Relaxed structures: Rb2KRhCl6

Films of Rb2KRhCl6 were cut with (10-10) or (11-20) faces. Each has the bulk's composition, and bare surfaces. Indices refer to the conventional cell of the ordered crystal (P-3m1). The in-plane lattice was held at the bulk's, and all atoms relaxed.

Rb2KRhCl6 (P-3m1), relaxed in r2SCAN+rVV10+SOC (our DFT code):
{"group": "P-3m1", "cell": {"a": 6.978, "c": 7.454}, "sites": [["Cl", "6i", 0.1594, 0.3188, 0.3161], ["K", "1a", 0, 0, 0], ["Rb", "2d", "1/3", "2/3", 0.6539], ["Rh", "1b", 0, 0, 0.5]]}

Rb2KRhCl6 (P-3m1), relaxed in rev-vdW-DF2 (CP2K):
{"group": "P-3m1", "cell": {"a": 7.025, "c": 7.473}, "sites": [["Cl", "6i", 0.1595, 0.319, 0.3153], ["K", "1a", 0, 0, 0], ["Rb", "2d", "1/3", "2/3", 0.655], ["Rh", "1b", 0, 0, 0.5]]}

The (10-10) surface of Rb2KRhCl6 (P-3m1), 12.1 Å film, relaxed in HSE06 (our DFT code):
20
Lattice="7.1961 0 0 0 7.6308 0 0 0 23.1123" pbc="T T F"
Cl 3.598 5.147 6.48
Rb 0 4.873 6.697
Cl 1.917 2.437 7.518
Cl 5.279 2.437 7.518
K 3.598 0.009 8.337
Rh 3.598 3.811 8.425
Cl 1.947 5.203 9.385
Cl 5.249 5.203 9.385
Cl 3.598 2.448 10.35
Rb 0 2.74 10.546
Rb 3.598 4.891 12.567
Cl 0 5.183 12.763
Cl 1.651 2.428 13.728
Cl 5.545 2.428 13.728
Rh 0 3.82 14.687
K 0 7.622 14.775
Cl 1.681 5.194 15.594
Cl 5.515 5.194 15.594
Rb 3.598 2.758 16.416
Cl 0 2.483 16.632

The (10-10) surface of Rb2KRhCl6 (P-3m1), 12.1 Å film, relaxed in PBEsol (our DFT code):
20
Lattice="7.006 0 0 0 7.5335 0 0 0 23.1123" pbc="T T F"
Cl 3.503 5.101 6.572
Rb 0 4.847 6.799
Cl 1.834 2.406 7.601
Cl 5.172 2.406 7.601
K 3.503 0.017 8.424
Rh 3.503 3.771 8.506
Cl 1.866 5.153 9.464
Cl 5.14 5.153 9.464
Cl 3.503 2.413 10.414
Rb 0 2.681 10.56
Rb 3.503 4.852 12.552
Cl 0 5.121 12.698
Cl 1.637 2.38 13.648
Cl 5.369 2.38 13.648
Rh 0 3.762 14.607
K 0 7.517 14.689
Cl 1.669 5.128 15.511
Cl 5.337 5.128 15.511
Rb 3.503 2.687 16.314
Cl 0 2.433 16.54

The (10-10) surface of Rb2KRhCl6 (P-3m1), 12.1 Å film, relaxed in r2SCAN (our DFT code):
20
Lattice="7.0913 0 0 0 7.5792 0 0 0 23.1123" pbc="T T F"
Cl 3.546 5.129 6.512
Rb 0 4.889 6.73
Cl 1.855 2.407 7.554
Cl 5.236 2.407 7.554
K 3.546 0.009 8.392
Rh 3.546 3.785 8.469
Cl 1.887 5.182 9.44
Cl 5.204 5.182 9.44
Cl 3.546 2.417 10.403
Rb 0 2.676 10.554
Rb 3.546 4.903 12.559
Cl 0 5.163 12.709
Cl 1.659 2.397 13.673
Cl 5.433 2.397 13.673
Rh 0 3.794 14.643
K 0 7.57 14.72
Cl 1.691 5.172 15.558
Cl 5.401 5.172 15.558
Rb 3.546 2.69 16.383
Cl 0 2.451 16.601

The (10-10) surface of Rb2KRhCl6 (P-3m1), 12.1 Å film, relaxed in r2SCAN+rVV10+SOC (our DFT code):
20
Lattice="6.978 0 0 0 7.4533 0 0 0 23.1123" pbc="T T F"
Cl 3.489 5.054 6.555
Rb 0 4.862 6.772
Cl 1.798 2.352 7.593
Cl 5.18 2.352 7.593
K 3.489 0.004 8.444
Rh 3.489 3.718 8.514
Cl 1.832 5.105 9.492
Cl 5.146 5.105 9.492
Cl 3.489 2.354 10.447
Rb 0 2.569 10.567
Rb 3.489 4.884 12.545
Cl 0 5.099 12.665
Cl 1.657 2.348 13.62
Cl 5.321 2.348 13.62
Rh 0 3.735 14.598
K 0 7.449 14.668
Cl 1.691 5.101 15.519
Cl 5.287 5.101 15.519
Rb 3.489 2.592 16.34
Cl 0 2.4 16.558

The (10-10) surface of Rb2KRhCl6 (P-3m1), 12.1 Å film, relaxed in rev-vdW-DF2 (CP2K):
20
Lattice="7.0236 0 0 0 7.4749 0 0 0 23.1123" pbc="T T F"
Cl 3.512 5.069 6.516
Rb 0 4.871 6.721
Cl 1.806 2.35 7.571
Cl 5.218 2.35 7.571
K 3.512 0.003 8.419
Rh 3.512 3.727 8.494
Cl 1.842 5.125 9.476
Cl 5.182 5.125 9.476
Cl 3.512 2.356 10.442
Rb 0 2.566 10.565
Rb 3.512 4.909 12.547
Cl 0 5.119 12.67
Cl 1.67 2.35 13.637
Cl 5.354 2.35 13.637
Rh 0 3.747 14.618
K 0 7.472 14.693
Cl 1.706 5.125 15.541
Cl 5.318 5.125 15.541
Rb 3.512 2.604 16.391
Cl 0 2.406 16.596

The (11-20) surface of Rb2KRhCl6 (P-3m1), 10.5 Å film, relaxed in HSE06 (our DFT code):
30
Lattice="7.6308 0 0 0 12.4641 0 0 0 23.2978" pbc="T T F"
Cl 2.528 5.169 6.483
Cl 5.103 7.295 6.483
K 0 6.232 7.774
Rh 3.815 6.232 8.126
Cl 5.249 4.351 8.178
Cl 2.382 8.113 8.178
Rb 2.734 2.432 8.315
Rb 4.896 10.032 8.315
Cl 2.419 5.267 9.788
Cl 5.212 7.197 9.788
Cl 5.198 0.904 9.962
Cl 2.432 11.56 9.962
K 0 0 11.649
Rh 3.815 0 11.649
Cl 2.486 1.939 11.649
Rb 4.987 4.327 11.649
Rb 2.643 8.137 11.649
Cl 5.145 10.525 11.649
Cl 5.198 0.904 13.335
Cl 2.432 11.56 13.335
Cl 2.419 5.267 13.51
Cl 5.212 7.197 13.51
Rb 2.734 2.432 14.982
Rb 4.896 10.032 14.982
Cl 5.249 4.351 15.119
Cl 2.382 8.113 15.119
Rh 3.815 6.232 15.171
K 0 6.232 15.524
Cl 2.528 5.169 16.815
Cl 5.103 7.295 16.815

The (11-20) surface of Rb2KRhCl6 (P-3m1), 10.5 Å film, relaxed in PBEsol (our DFT code):
30
Lattice="7.5335 0 0 0 12.1348 0 0 0 23.2978" pbc="T T F"
Cl 2.485 5.018 6.564
Cl 5.048 7.117 6.564
K 0 6.067 7.874
Rh 3.767 6.067 8.204
Cl 5.184 4.194 8.252
Cl 2.349 7.94 8.252
Rb 2.684 2.336 8.376
Rb 4.85 9.799 8.376
Cl 2.374 5.117 9.852
Cl 5.159 7.018 9.852
Cl 5.141 0.896 9.972
Cl 2.393 11.239 9.972
K 0 0 11.649
Rh 3.767 0 11.649
Cl 2.443 1.927 11.649
Rb 4.925 4.193 11.649
Rb 2.609 7.942 11.649
Cl 5.09 10.208 11.649
Cl 5.141 0.896 13.326
Cl 2.393 11.239 13.326
Cl 2.374 5.117 13.446
Cl 5.159 7.018 13.446
Rb 2.684 2.336 14.921
Rb 4.85 9.799 14.921
Cl 5.184 4.194 15.046
Cl 2.349 7.94 15.046
Rh 3.767 6.067 15.094
K 0 6.067 15.424
Cl 2.485 5.018 16.733
Cl 5.048 7.117 16.733

The (11-20) surface of Rb2KRhCl6 (P-3m1), 10.5 Å film, relaxed in r2SCAN (our DFT code):
30
Lattice="7.5792 0 0 0 12.2825 0 0 0 23.2978" pbc="T T F"
Cl 2.495 5.081 6.494
Cl 5.084 7.201 6.494
K 0 6.141 7.834
Rh 3.79 6.141 8.149
Cl 5.218 4.24 8.202
Cl 2.361 8.042 8.202
Rb 2.68 2.352 8.329
Rb 4.899 9.93 8.329
Cl 2.382 5.179 9.822
Cl 5.198 7.103 9.822
Cl 5.177 0.913 9.954
Cl 2.402 11.37 9.954
K 0 0 11.649
Rh 3.79 0 11.649
Cl 2.452 1.948 11.649
Rb 4.968 4.24 11.649
Rb 2.611 8.043 11.649
Cl 5.127 10.335 11.649
Cl 5.177 0.913 13.344
Cl 2.402 11.37 13.344
Cl 2.382 5.179 13.476
Cl 5.198 7.103 13.476
Rb 2.68 2.352 14.969
Rb 4.899 9.93 14.969
Cl 5.218 4.24 15.095
Rh 3.79 6.141 15.149
Cl 2.361 8.042 15.095
K 0 6.141 15.464
Cl 2.495 5.081 16.804
Cl 5.084 7.201 16.804

The (11-20) surface of Rb2KRhCl6 (P-3m1), 10.5 Å film, relaxed in r2SCAN+rVV10+SOC (our DFT code):
30
Lattice="7.4533 0 0 0 12.0862 0 0 0 23.2978" pbc="T T F"
Cl 2.442 4.989 6.52
Cl 5.012 7.098 6.52
K 0 6.043 7.891
Cl 5.135 4.132 8.236
Rh 3.727 6.043 8.181
Cl 2.318 7.954 8.236
Rb 2.577 2.283 8.349
Rb 4.876 9.803 8.349
Cl 2.32 5.089 9.855
Cl 5.134 6.997 9.855
Cl 5.103 0.917 9.952
Cl 2.35 11.169 9.952
K 0 0 11.649
Rh 3.727 0 11.649
Cl 2.391 1.944 11.649
Rb 4.923 4.153 11.649
Rb 2.531 7.933 11.649
Cl 5.063 10.142 11.649
Cl 5.103 0.917 13.346
Cl 2.35 11.169 13.346
Cl 2.32 5.089 13.443
Cl 5.134 6.997 13.443
Rb 2.577 2.283 14.949
Rb 4.876 9.803 14.949
Cl 5.135 4.132 15.062
Rh 3.727 6.043 15.117
Cl 2.318 7.954 15.062
K 0 6.043 15.406
Cl 2.442 4.989 16.778
Cl 5.012 7.098 16.778

The (11-20) surface of Rb2KRhCl6 (P-3m1), 10.5 Å film, relaxed in rev-vdW-DF2 (CP2K):
30
Lattice="7.4749 0 0 0 12.1653 0 0 0 23.2978" pbc="T T F"
Cl 2.451 5.015 6.489
Cl 5.024 7.15 6.489
K 0 6.083 7.852
Cl 5.159 4.16 8.228
Rh 3.737 6.083 8.168
Cl 2.315 8.006 8.228
Rb 2.584 2.296 8.323
Rb 4.891 9.869 8.323
Cl 5.125 0.919 9.938
Cl 2.319 5.118 9.851
Cl 5.156 7.047 9.851
Cl 2.35 11.247 9.938
K 0 0 11.649
Rh 3.737 0 11.649
Cl 2.396 1.96 11.649
Rb 4.955 4.186 11.649
Rb 2.52 7.979 11.649
Cl 5.079 10.205 11.649
Cl 5.125 0.919 13.36
Cl 2.319 5.118 13.447
Cl 5.156 7.047 13.447
Cl 2.35 11.247 13.36
Rb 2.584 2.296 14.975
Rb 4.891 9.869 14.975
Cl 5.159 4.16 15.069
Rh 3.737 6.083 15.13
Cl 2.315 8.006 15.069
K 0 6.083 15.446
Cl 2.451 5.015 16.809
Cl 5.024 7.15 16.809
